Relaxed structures: BeCN2

In BeCN2, a fraction x of the C atoms was replaced by Si. Every composition used one cell of 16 atoms with 4 of these sites, and the atoms and the lattice relaxed.

BeCN2 (I-42d), relaxed in r2SCAN+D4 (our DFT code):
{"group": "I-42d", "cell": {"a": 7.671, "c": 5.054}, "sites": [["Be", "8d", 0.0531, 0.75, 0.125], ["C", "8d", 0.0612, 0.25, 0.625], ["N", "16e", 0.07, 0.1985, 0.8527]]}

BeCN2 (I-42d), relaxed in rMS-RPBEl (VASP):
{"group": "I-42d", "cell": {"a": 7.895, "c": 5.063}, "sites": [["Be", "8d", 0.0507, 0.75, 0.125], ["C", "8d", 0.0656, 0.25, 0.625], ["N", "16e", 0.0732, 0.1951, 0.8521]]}

Be4SiC3N8 (C2), relaxed in PBEsol (our DFT code):
{"group": "C2", "cell": {"a": 9.146, "b": 7.342, "c": 5.074, "beta": 112.69}, "sites": [["Be", "2a", 0, 0.2982, 0], ["Be", "2b", 0, 0.8203, 0.5], ["Be", "4c", 0.1786, 0.4948, 0.4343], ["C", "2a", 0, 0.6977, 0], ["C", "4c", 0.199, 0.0005, 0.9571], ["N", "4c", 0.053, 0.692, 0.2637], ["N", "4c", 0.0823, 0.3051, 0.3166], ["N", "4c", 0.1428, 0.0007, 0.6799], ["N", "4c", 0.2497, 0.006, 0.2072], ["Si", "2b", 0, 0.1856, 0.5]]}

Be2SiCN4 (I212121), relaxed in PBEsol (our DFT code):
{"group": "I2_12_12_1", "cell": {"a": 5.457, "b": 6.494, "c": 6.744}, "sites": [["Be", "4b", 0.25, 0.4176, 0], ["Be", "4c", 0, 0.25, 0.3152], ["C", "4b", 0.25, 0.0784, 0], ["N", "8d", 0.0213, 0.052, 0.5022], ["N", "8d", 0.2456, 0.2266, 0.1715], ["Si", "4c", 0, 0.25, 0.68]]}

Be2SiCN4 (I212121), relaxed in rMS-RPBEl (VASP):
{"group": "I2_12_12_1", "cell": {"a": 5.499, "b": 6.551, "c": 6.785}, "sites": [["Be", "4b", 0.25, 0.4172, 0], ["Be", "4c", 0, 0.25, 0.3148], ["C", "4b", 0.25, 0.0779, 0], ["N", "8d", 0.0208, 0.0527, 0.5026], ["N", "8d", 0.2462, 0.2269, 0.1718], ["Si", "4c", 0, 0.25, 0.6802]]}

Be4Si3CN8 (C2), relaxed in PBEsol (our DFT code):
{"group": "C2", "cell": {"a": 8.746, "b": 6.728, "c": 5.606, "beta": 128.45}, "sites": [["Be", "2a", 0, 0.3276, 0], ["Be", "2b", 0, 0.6697, 0.5], ["Be", "4c", 0.1809, 0.9987, 0.9308], ["C", "2b", 0, 0.33, 0.5], ["N", "4c", 0.0021, 0.8155, 0.2559], ["N", "4c", 0.0053, 0.2021, 0.279], ["N", "4c", 0.1729, 0.4779, 0.6743], ["N", "4c", 0.1859, 0.5025, 0.1815], ["Si", "2a", 0, 0.6755, 0], ["Si", "4c", 0.1765, 0.0021, 0.4335]]}

Be4Si3CN8 (C2), relaxed in rMS-RPBEl (VASP):
{"group": "C2", "cell": {"a": 8.805, "b": 6.782, "c": 5.644, "beta": 128.47}, "sites": [["Be", "2a", 0, 0.328, 0], ["Be", "2b", 0, 0.6694, 0.5], ["Be", "4c", 0.181, 0.9982, 0.9304], ["C", "2b", 0, 0.3295, 0.5], ["N", "4c", 0.003, 0.8155, 0.256], ["N", "4c", 0.0057, 0.2012, 0.2785], ["N", "4c", 0.1732, 0.4783, 0.6743], ["N", "4c", 0.1858, 0.5037, 0.1824], ["Si", "2a", 0, 0.6757, 0], ["Si", "4c", 0.1766, 0.0018, 0.4336]]}

BeSiN2 (I-42d), relaxed in r2SCAN (our DFT code):
{"group": "I-42d", "cell": {"a": 6.952, "c": 5.714}, "sites": [["Be", "8d", 0.0729, 0.75, 0.125], ["N", "16e", 0.062, 0.2453, 0.3748], ["Si", "8d", 0.0781, 0.75, 0.625]]}

BeSiN2 (I-42d), relaxed in PBEsol (our DFT code):
{"group": "I-42d", "cell": {"a": 6.956, "c": 5.722}, "sites": [["Be", "8d", 0.0734, 0.75, 0.125], ["N", "16e", 0.062, 0.246, 0.3739], ["Si", "8d", 0.0777, 0.75, 0.625]]}

BeSiN2 (I-42d), relaxed in rMS-RPBEl (VASP):
{"group": "I-42d", "cell": {"a": 7.002, "c": 5.758}, "sites": [["Be", "8d", 0.0733, 0.75, 0.125], ["N", "16e", 0.0622, 0.245, 0.3746], ["Si", "8d", 0.0774, 0.75, 0.625]]}
